Relaxed structures from a DFT study of a vacancy of Ti in TiO2 (I41/amd)

They can include metastable forms and reference structures, such as a clean host or a free molecule. Learned potentials proposed many of the starting structures, and made any amorphous part.

A periodic cell (O108Ti53, charge -4), relaxed in r2SCAN:
161
Lattice="-3.7774 7.5549 9.5809 -7.5549 3.7774 -9.5809 -13.221 -1.8887 4.7904" pbc="T T T"
Ti -9.448 3.781 -7.185
O -11.345 3.789 -6.77
O -7.579 3.788 -6.786
O -13.231 3.757 -5.189
O -9.449 3.801 -5.199
Ti -15.138 3.739 -4.777
Ti -11.324 3.75 -4.768
Ti -7.538 3.778 -4.809
O -18.858 1.882 -4.396
O -15.18 1.889 -4.432
O -11.277 1.889 -4.427
O -7.558 1.89 -4.394
O -3.79 1.88 -4.384
O -11.348 5.655 -4.375
O -7.556 5.672 -4.384
O -18.91 3.786 -2.816
O -15.151 3.781 -2.8
O -11.301 3.776 -2.796
O -7.526 3.786 -2.81
O -11.329 7.528 -2.799
Ti -18.863 1.896 -2.395
Ti -7.571 1.892 -2.384
Ti -3.768 1.899 -2.395
Ti -15.097 5.648 -2.391
Ti -11.343 5.656 -2.394
Ti -7.547 5.659 -2.394
Ti -15.012 1.892 -2.268
O -13.224 1.889 -2.342
Ti -11.429 1.893 -2.268
O -17.053 1.888 -2.019
O -9.386 1.891 -2.018
O -5.64 1.884 -1.99
O -17.009 5.671 -1.988
O -13.226 5.65 -1.989
O -9.434 5.662 -1.983
O -15.182 1.895 -0.451
O -18.916 1.894 -0.423
O -11.26 1.892 -0.448
O -7.52 1.89 -0.418
O -3.768 1.903 -0.414
O -18.894 5.672 -0.418
O -15.124 5.684 -0.409
O -11.325 5.678 -0.405
O -7.547 5.672 -0.41
O -11.334 9.446 -0.396
Ti -16.937 1.889 -0.038
Ti -9.504 1.888 -0.041
Ti -5.67 1.893 -0.014
Ti -13.223 5.604 0.039
Ti -20.785 5.667 -0.009
Ti -17.004 5.671 0.001
Ti -9.445 5.662 -0.003
Ti -13.223 9.426 0.02
Ti -9.455 9.446 0
O -13.226 -0.073 0.45
O -9.425 -0.009 0.407
O -5.655 0.001 0.415
O -1.914 0.004 0.41
O -17.018 3.791 0.41
O -9.42 3.785 0.409
O -5.658 3.781 0.413
O -17.005 7.561 0.419
O -13.227 7.583 0.424
O -9.438 7.551 0.411
O -13.228 3.848 0.452
O -16.983 1.893 1.99
O -9.458 1.89 1.99
O -5.673 1.891 1.992
O -1.902 1.901 1.981
O -20.773 5.664 1.981
O -17.004 5.676 1.989
O -13.222 5.72 2.02
O -9.445 5.669 1.988
O -5.671 5.666 1.99
O -17.009 9.448 1.992
O -9.467 9.439 1.98
O -13.233 9.466 1.997
Ti -13.226 0.096 2.269
O -13.222 1.89 2.344
Ti -13.225 3.679 2.269
Ti -9.454 0.014 2.399
Ti -5.668 0.008 2.419
Ti -16.981 3.764 2.392
Ti -9.455 3.765 2.392
Ti -5.667 3.777 2.396
Ti -20.771 7.55 2.401
Ti -13.229 7.529 2.396
Ti -16.997 7.552 2.415
Ti -9.444 7.554 2.396
O -15.109 -0.033 2.797
O -11.333 -0.035 2.793
O -7.56 0.003 2.804
O -18.883 3.79 2.805
O -15.114 3.818 2.801
O -11.33 3.812 2.8
O -7.556 3.781 2.802
O -3.78 3.783 2.799
O -22.662 7.532 2.808
O -18.89 7.553 2.809
O -15.119 7.576 2.818
O -11.329 7.577 2.811
O -7.559 7.556 2.804
O -13.222 -0.056 4.428
O -9.454 0.035 4.37
O -16.998 3.768 4.377
O -13.222 3.847 4.433
O -9.443 3.761 4.375
O -5.67 3.769 4.379
O -20.781 7.521 4.379
O -13.215 7.525 4.398
O -9.441 7.549 4.381
O -17.006 7.576 4.396
Ti -15.084 -0.009 4.769
Ti -11.388 -0.008 4.761
Ti -18.87 3.795 4.792
Ti -15.072 3.805 4.779
Ti -11.379 3.787 4.764
Ti -7.573 3.759 4.79
Ti -3.782 3.781 4.806
Ti -18.898 7.601 4.818
Ti -15.103 7.609 4.821
Ti -11.336 7.565 4.792
Ti -7.552 7.555 4.795
O -15.09 1.898 5.19
O -11.354 1.895 5.186
O -7.546 1.887 5.205
O -3.78 5.63 5.21
O -18.872 5.664 5.207
O -15.146 5.675 5.212
O -11.299 5.67 5.203
O -7.562 5.657 5.202
O -15.114 3.781 6.778
O -11.332 3.779 6.774
O -7.568 3.773 6.777
O -7.551 7.545 6.775
O -18.922 7.551 6.783
O -15.076 7.554 6.789
O -11.311 7.551 6.774
Ti -15.119 1.889 7.163
Ti -11.331 1.886 7.167
Ti -18.875 5.677 7.19
Ti -15.125 5.675 7.183
Ti -11.328 5.66 7.181
Ti -7.549 5.657 7.186
Ti -3.781 5.681 7.176
O -13.226 1.899 7.59
O -5.676 5.636 7.602
O -17 5.68 7.592
O -13.215 5.663 7.594
O -9.442 5.662 7.601
O -15.112 1.876 9.167
O -18.896 5.641 9.173
O -15.102 5.646 9.175
O -11.329 5.662 9.173
O -7.562 5.666 9.175
Ti -16.999 5.726 9.623
Ti -13.228 5.672 9.582
Ti -9.445 5.675 9.591
O -13.218 3.773 9.99
O -17.002 5.608 11.6
O -13.219 5.659 11.569
